Relaxed structures: R-3c Al2O3(11-23) on Fm-3m MnS(100)

2 cells of Al2O3(11-23) on 3 of MnS(100), with [3-2-1-1] along [01-3]; the film is strained by +1.9% and −3.9% in the plane and +0.8% along its normal. The learned potential PET-MAD placed the film on the substrate, for up to three pairs of terminations. DFT then relaxed up to 6 Å on each side of the interface, with the rest of the substrate held and the rest of the film rigid, and the same atoms of each slab alone.

The interface (64 Al, 42 Mn, 96 O and 42 S atoms), relaxed in r2SCAN+rVV10:
244
Lattice="3.646 7.261 0 -7.2921 7.261 0 0 0 48" pbc="T T F"
S -1.824 5.382 7.124
S 1.822 5.382 7.124
S -5.47 9.01 7.124
S -1.824 9.01 7.124
S 1.822 9.01 7.124
S -1.824 12.643 7.124
Mn -0.003 3.568 7.311
Mn -3.648 7.199 7.309
Mn -0.002 7.199 7.309
Mn -3.648 10.829 7.311
Mn -0.002 10.829 7.311
Mn -3.648 14.46 7.309
Mn -1.824 5.384 9.742
Mn 1.822 5.384 9.742
Mn -5.47 9.015 9.743
Mn -1.824 9.015 9.743
Mn 1.822 9.015 9.743
Mn -1.824 12.645 9.742
S -0.001 3.567 9.827
S -3.646 7.198 9.825
S 0 7.198 9.825
S -3.646 10.828 9.827
S 0 10.828 9.827
S -3.646 14.459 9.825
Mn 0 3.568 12.399
S -1.823 5.383 12.399
S 1.823 5.383 12.399
Mn -3.646 7.199 12.399
Mn 0 7.199 12.399
S -5.469 9.014 12.399
S -1.823 9.014 12.399
S 1.823 9.014 12.399
Mn -3.646 10.829 12.399
Mn 0 10.829 12.399
S -1.823 12.644 12.399
Mn -3.646 14.46 12.399
S 0 3.584 14.972
Mn -1.823 5.399 14.972
Mn 1.823 5.399 14.972
S -3.646 7.214 14.972
S 0 7.214 14.972
Mn -5.469 9.03 14.972
Mn -1.823 9.03 14.972
Mn 1.823 9.03 14.972
S -3.646 10.845 14.972
S 0 10.845 14.972
Mn -1.823 12.66 14.972
S -3.646 14.475 14.972
Mn 0 3.599 17.545
S -1.823 5.415 17.545
S 1.823 5.415 17.545
Mn -3.646 7.23 17.545
Mn 0 7.23 17.545
S -5.469 9.045 17.545
S -1.823 9.045 17.545
S 1.823 9.045 17.545
Mn -3.646 10.86 17.545
Mn 0 10.86 17.545
S -1.823 12.676 17.545
Mn -3.646 14.491 17.545
Mn -1.757 1.844 20.045
Mn -5.403 5.474 20.045
S -0.035 3.604 20.097
S -3.681 7.235 20.097
S 0.049 7.249 20.075
S -3.597 10.88 20.075
Mn 1.793 5.318 20.168
Mn -1.853 8.949 20.168
S 0.004 10.861 20.184
S -3.642 14.491 20.184
Mn -1.879 5.43 20.252
Mn -5.525 9.061 20.253
Mn -0.019 7.134 22.465
Mn -3.665 10.765 22.465
Mn -3.518 3.65 22.672
S 1.93 5.49 22.677
Mn -7.164 7.28 22.672
S -1.716 9.121 22.677
S -1.896 5.542 22.933
S 1.769 8.889 22.937
S -5.542 9.172 22.933
S -1.877 12.519 22.937
Mn 0.751 3.926 24.089
Mn -2.895 7.556 24.089
Al 1.714 9.15 25.137
Al -1.932 12.781 25.136
O -2.912 3.316 25.509
O -6.558 6.946 25.509
O -0.467 4.664 25.651
O -4.114 8.294 25.651
O 1.721 5.768 25.799
O -1.925 9.399 25.799
Al 0.006 6.423 25.906
O -1.8 6.752 25.874
Al -3.64 10.054 25.906
O -5.446 10.383 25.874
O -0.427 1.93 25.991
Al -2.294 4.948 25.97
O -4.073 5.56 25.991
O 0.547 8.128 26.032
Al -5.94 8.578 25.97
O -3.098 11.758 26.032
Al -0.414 9.706 26.697
Al -4.06 13.337 26.697
Al 1.11 4.422 26.961
Al -2.535 8.052 26.961
O 0.174 6.091 27.72
O -3.472 9.722 27.72
Al -0.593 1.979 27.825
O -2.379 4.905 27.836
Al -4.239 5.61 27.825
O -6.025 8.536 27.836
O 2.645 7.396 27.852
O -1.001 11.027 27.852
O 1.213 9.542 28.043
O -2.433 13.172 28.043
Al 0.819 7.727 28.134
O -1.033 8.4 28.054
Al -2.827 11.358 28.134
O -4.679 12.031 28.054
O 0.035 3.624 28.218
O -3.611 7.254 28.218
Al -0.885 5.193 28.883
Al -4.532 8.824 28.883
Al -3.106 3.628 29.115
Al -6.752 7.258 29.115
O -0.368 1.591 29.76
O -4.014 5.221 29.76
O -1.548 6.556 29.942
Al -1.182 8.409 29.91
O -5.194 10.187 29.942
Al -4.828 12.04 29.91
O 0.696 7.7 29.955
O -2.95 11.331 29.955
Al 0.271 3.218 30.187
O -1.599 3.938 30.169
O 0.645 5.069 30.171
Al -3.375 6.849 30.187
O -5.245 7.568 30.169
O -3.001 8.7 30.171
O 3.112 6.408 30.345
O -0.534 10.038 30.345
Al 2.2 7.992 30.976
Al -1.446 11.623 30.976
Al -0.018 6.43 31.23
Al -3.664 10.06 31.23
O -0.93 8.014 31.861
O -4.576 11.645 31.861
O 0.135 3.222 32.036
Al -1.734 3.942 32.019
O -3.511 6.853 32.036
Al -5.38 7.573 32.019
O 1.537 9.354 32.035
O -2.109 12.984 32.035
O 0.08 0.607 32.269
O -3.566 4.238 32.269
O 1.483 6.737 32.267
Al -0.294 9.648 32.285
O -2.163 10.367 32.267
Al -3.94 13.278 32.285
O -1.099 5.576 32.443
O -4.745 9.207 32.443
Al 1.636 3.53 33.073
Al -2.01 7.16 33.073
Al -0.583 1.968 33.328
Al -4.229 5.598 33.328
O -1.495 3.552 33.959
O -5.141 7.183 33.959
O 0.972 4.891 34.133
Al 1.347 6.741 34.117
O -2.674 8.522 34.133
O -0.429 9.652 34.134
Al -2.298 10.372 34.117
O -4.075 13.282 34.134
O 0.918 2.274 34.365
Al -0.858 5.186 34.383
O -2.728 5.905 34.365
O -0.484 7.037 34.366
Al -4.504 8.816 34.383
O -4.13 10.667 34.366
O 1.983 8.375 34.541
O -1.663 12.006 34.541
Al -2.575 2.698 35.171
Al -6.221 6.329 35.171
Al -1.147 8.397 35.426
Al -4.793 12.028 35.426
O 1.587 6.351 36.056
O -2.059 9.981 36.056
Al 0.783 2.279 36.214
O -3.238 4.06 36.231
O -0.994 5.19 36.232
Al -2.863 5.91 36.214
O -6.884 7.69 36.231
O -4.64 8.82 36.232
O -1.048 2.574 36.464
O -4.694 6.205 36.464
Al 2.224 7.985 36.48
O 0.354 8.704 36.463
Al -1.423 11.615 36.48
O -3.292 12.334 36.463
O 1.424 3.91 36.623
O -2.222 7.541 36.623
Al 0.494 5.533 37.288
Al -3.152 9.163 37.288
Al -1.736 3.934 37.528
Al -5.382 7.564 37.528
O -2.63 5.51 38.186
O -6.276 9.14 38.186
Al 0.284 8.672 38.272
Al -3.362 12.302 38.272
O -0.189 6.865 38.406
O 2.094 7.98 38.374
O -3.835 10.496 38.406
O -1.552 11.61 38.374
Al 1.613 3.544 38.477
O -0.198 4.241 38.512
O 2.082 5.371 38.538
Al -2.033 7.174 38.477
O -3.844 7.871 38.512
O -1.563 9.001 38.538
O -2.745 3.025 38.701
O -6.391 6.655 38.701
Al 0.083 1.171 39.662
Al -3.563 4.801 39.662
Al 1.646 6.699 39.709
Al -2 10.33 39.709
O 1.453 3.571 40.328
O -2.193 7.201 40.328
Al -0.303 4.164 40.353
Al -3.949 7.795 40.353
Al -2.528 2.735 40.526
Al -6.174 6.366 40.526
O 0.575 8.264 40.458
O -3.071 11.894 40.458
O -0.773 2.428 40.58
O -4.419 6.058 40.58
O -2.028 4.504 40.694
O 3.064 6.981 40.684
O -5.674 8.135 40.694
O -0.582 10.612 40.684
Al -0.623 7.098 40.842
Al -4.269 10.729 40.842
O 0.415 5.759 40.878
O -3.231 9.389 40.878

The strained slab of R-3c Al2O3(11-23) alone (64 Al and 96 O atoms), relaxed in r2SCAN+rVV10:
160
Lattice="3.646 7.261 0 -7.2921 7.261 0 0 0 28.8" pbc="T T F"
O -3.011 3.379 6.719
O -6.658 7.01 6.719
Al -1.97 2.045 6.784
Al -5.616 5.676 6.784
O -0.565 4.632 6.908
O 1.633 5.787 6.917
O -4.211 8.262 6.908
O -2.012 9.417 6.917
O -1.816 6.711 7.022
O -5.462 10.341 7.022
Al -0.065 6.401 7.075
Al -3.71 10.032 7.075
Al -2.292 4.976 7.244
O 0.479 8.136 7.153
Al -5.938 8.606 7.244
O -3.167 11.767 7.153
O -0.395 1.941 7.276
O -4.041 5.572 7.276
Al 0.972 4.337 7.935
Al -2.673 7.968 7.936
Al -0.594 9.702 7.886
Al -4.24 13.332 7.886
O 0.15 6.114 8.903
O -3.496 9.745 8.903
Al -0.551 1.96 9.123
O -2.391 4.888 9.088
Al -4.198 5.59 9.123
O 2.618 7.395 9.064
O -6.037 8.519 9.088
O -1.028 11.025 9.065
O -1.044 8.421 9.216
O 1.245 9.531 9.186
O -4.69 12.05 9.215
O -2.401 13.162 9.185
Al 0.776 7.725 9.335
Al -2.87 11.356 9.335
O 0.044 3.627 9.414
O -3.603 7.257 9.414
Al -0.858 5.199 10.075
Al -4.505 8.83 10.075
Al -3.085 3.597 10.316
Al -6.731 7.228 10.316
O -0.368 1.592 10.975
O -4.014 5.222 10.975
O -1.543 6.561 11.139
Al -1.195 8.415 11.08
O -5.189 10.191 11.139
Al -4.841 12.045 11.08
O 0.696 7.716 11.15
O -2.95 11.347 11.15
Al 0.274 3.222 11.388
O -1.596 3.941 11.37
O 0.648 5.072 11.371
Al -3.372 6.852 11.388
O -5.242 7.571 11.37
O -2.998 8.703 11.371
O 3.114 6.411 11.546
O -0.532 10.042 11.546
Al 2.203 7.995 12.176
Al -1.443 11.626 12.176
Al -0.016 6.433 12.431
Al -3.662 10.064 12.431
O -0.928 8.017 13.062
O -4.574 11.648 13.062
O 0.138 3.225 13.237
Al -1.731 3.945 13.219
O -3.508 6.856 13.237
Al -5.377 7.576 13.219
O 1.539 9.357 13.236
O -2.107 12.987 13.236
O 0.083 0.61 13.469
O -3.563 4.241 13.469
O 1.485 6.74 13.468
Al -0.291 9.651 13.486
O -2.161 10.37 13.468
Al -3.937 13.281 13.486
O -1.096 5.579 13.644
O -4.742 9.21 13.644
Al 1.639 3.533 14.274
Al -2.007 7.164 14.274
Al -0.58 1.971 14.529
Al -4.226 5.601 14.529
O -1.492 3.555 15.159
O -5.138 7.186 15.159
O 0.975 4.895 15.334
Al 1.35 6.744 15.317
O -2.671 8.525 15.334
O -0.427 9.655 15.335
Al -2.296 10.375 15.317
O -4.073 13.285 15.335
O 0.921 2.278 15.566
Al -0.855 5.189 15.583
O -2.725 5.908 15.566
O -0.481 7.04 15.567
Al -4.501 8.819 15.583
O -4.127 10.67 15.567
O 1.985 8.378 15.742
O -1.661 12.009 15.742
Al -2.572 2.701 16.372
Al -6.218 6.332 16.372
Al -1.145 8.4 16.627
Al -4.791 12.031 16.627
O 1.589 6.354 17.257
O -2.057 9.985 17.257
Al 0.786 2.282 17.415
O -3.236 4.063 17.432
O -0.991 5.193 17.433
Al -2.86 5.913 17.415
O -6.882 7.694 17.432
O -4.637 8.823 17.433
O -1.046 2.578 17.665
O -4.692 6.208 17.665
Al 2.226 7.988 17.681
O 0.356 8.707 17.664
Al -1.42 11.618 17.681
O -3.29 12.338 17.664
O 1.427 3.913 17.824
O -2.22 7.544 17.824
Al 0.497 5.536 18.488
Al -3.15 9.166 18.488
Al -1.733 3.937 18.729
Al -5.379 7.568 18.729
O -2.627 5.513 19.387
O -6.273 9.143 19.387
Al 0.286 8.675 19.473
Al -3.36 12.306 19.473
O -0.186 6.868 19.607
O 2.096 7.983 19.575
O -3.832 10.499 19.607
O -1.55 11.614 19.575
Al 1.616 3.547 19.677
O -0.195 4.244 19.713
O 2.085 5.374 19.739
Al -2.03 7.178 19.677
O -3.841 7.874 19.713
O -1.561 9.004 19.739
O -2.743 3.028 19.902
O -6.389 6.659 19.902
Al 0.086 1.174 20.863
Al -3.56 4.805 20.863
Al 1.649 6.702 20.91
Al -1.997 10.333 20.91
O 1.456 3.574 21.529
O -2.19 7.204 21.529
Al -0.301 4.168 21.553
Al -3.947 7.798 21.553
Al -2.525 2.739 21.727
Al -6.171 6.369 21.727
O 0.578 8.267 21.658
O -3.068 11.897 21.658
O -0.771 2.431 21.78
O -4.417 6.061 21.78
O -2.025 4.507 21.895
O 3.067 6.984 21.885
O -5.671 8.138 21.895
O -0.579 10.615 21.885
Al -0.62 7.101 22.043
Al -4.266 10.732 22.043
O 0.418 5.762 22.079
O -3.228 9.392 22.079
